Relaxed structures: Pnnm CuSe2(101) on Im-3m W(100)

1 cell of CuSe2(101) on 4 of W(100), with [10-1] along [001]; the film is strained by +2.0% and +1.1% in the plane and −1.8% along its normal. The learned potential PET-MAD placed the film on the substrate, for up to three pairs of terminations. DFT then relaxed up to 6 Å on each side of the interface, with the rest of the substrate held and the rest of the film rigid, and the same atoms of each slab alone.

The interface (8 Cu, 16 Se and 32 W atoms), relaxed in r2SCAN+rVV10:
56
Lattice="6.3177 0 0 0 6.3177 0 0 0 36" pbc="T T F"
W 1.586 1.579 6.564
W 4.745 1.579 6.564
W 1.586 4.738 6.564
W 4.745 4.738 6.564
W 0.002 0.001 7.959
W 3.161 0.001 7.959
W 0.002 3.159 7.959
W 3.161 3.159 7.959
W 1.58 1.579 9.609
W 4.739 1.579 9.609
W 1.58 4.738 9.609
W 4.739 4.738 9.609
W 0 0 11.153
W 3.159 0 11.153
W 0 3.159 11.153
W 3.159 3.159 11.153
W 1.579 4.738 12.744
W 4.737 4.739 12.744
W 1.578 1.58 12.762
W 4.737 1.579 12.762
W 3.156 0.005 14.303
W 6.315 0.004 14.304
W 3.156 3.156 14.304
W 6.315 3.154 14.303
W 1.576 1.578 15.924
W 4.735 1.582 15.924
W 1.575 4.739 15.875
W 4.734 4.738 15.875
W 0.006 3.208 17.431
W 3.144 3.208 17.437
W 3.165 6.27 17.431
W 6.303 6.269 17.437
Se 1.575 1.575 18.788
Se 4.734 1.586 18.788
Se 6.309 4.721 19.468
Se 3.149 4.757 19.468
Cu 4.728 4.371 21.193
Cu 1.569 5.107 21.194
Se 0.563 0.784 22.191
Se 3.721 2.377 22.19
Cu 2.814 0.072 23.034
Cu 5.974 3.091 23.03
Se 2.091 3.857 23.194
Se 5.248 5.622 23.194
Se 2.759 0.725 25.378
Se 5.917 2.431 25.37
Cu 5.165 0.058 25.982
Cu 2.007 3.097 25.994
Se 4.392 3.915 26.356
Se 1.227 5.559 26.355
Se 5.003 0.739 28.477
Se 1.84 2.416 28.481
Cu 4.281 3.3 28.696
Cu 1.128 6.163 28.7
Se 3.44 5.564 29.447
Se 0.282 3.905 29.454

The strained slab of Pnnm CuSe2(101) alone (8 Cu and 16 Se atoms), relaxed in r2SCAN+rVV10:
24
Lattice="6.3177 0 0 0 6.3177 0 0 0 23.04" pbc="T T F"
Se 4.595 0.764 6.524
Se 1.437 2.395 6.522
Cu 0.583 0.141 7.247
Cu 3.742 3.018 7.248
Se 6.206 3.901 7.502
Se 3.046 5.576 7.502
Se 0.52 0.743 9.605
Se 3.678 2.416 9.605
Cu 6.066 3.225 9.973
Cu 2.905 6.253 9.976
Se 2.132 3.863 10.601
Se 5.29 5.614 10.597
Se 2.709 0.725 12.442
Se 5.867 2.432 12.434
Cu 5.116 0.059 13.046
Cu 1.958 3.098 13.058
Se 4.343 3.916 13.42
Se 1.178 5.559 13.419
Se 4.953 0.74 15.541
Se 1.791 2.416 15.545
Cu 4.232 3.301 15.76
Cu 1.078 6.164 15.764
Se 0.233 3.906 16.518
Se 3.391 5.564 16.511
